Relaxed point defects in Pt3Al (P4/mbm)

Each is one defect in a periodic cell, named by the atoms that it adds and removes. Nearby atoms may have rearranged, and its site needn't be the most stable one. Unless it was free, the lattice is the bulk crystal's, which may come from another functional.

One interstitial H atom (Al4HPt12), relaxed in r2SCAN with the lattice free:
17
Lattice="5.5094 0.0023 0 0 0 -7.8862 5.5117 5.5134 15.7723" pbc="T T T"
Pt 4.078 1.306 -3.953
Pt 1.757 1.046 -0.01
Pt 4.458 1.729 -0.01
Pt 2.766 2.744 1.943
Al 5.51 2.739 2.092
Pt 6.833 1.431 3.933
Pt 4.202 4.06 3.933
Al 5.51 2.739 5.774
Pt 2.766 2.744 5.923
Pt 6.555 3.731 7.877
Pt 9.27 4.456 7.877
H 5.79 5.427 7.877
Pt 5.505 5.501 9.836
Al 8.278 5.502 9.98
Pt 6.958 4.185 11.82
Al 8.278 5.502 13.659
Pt 5.505 5.501 13.803
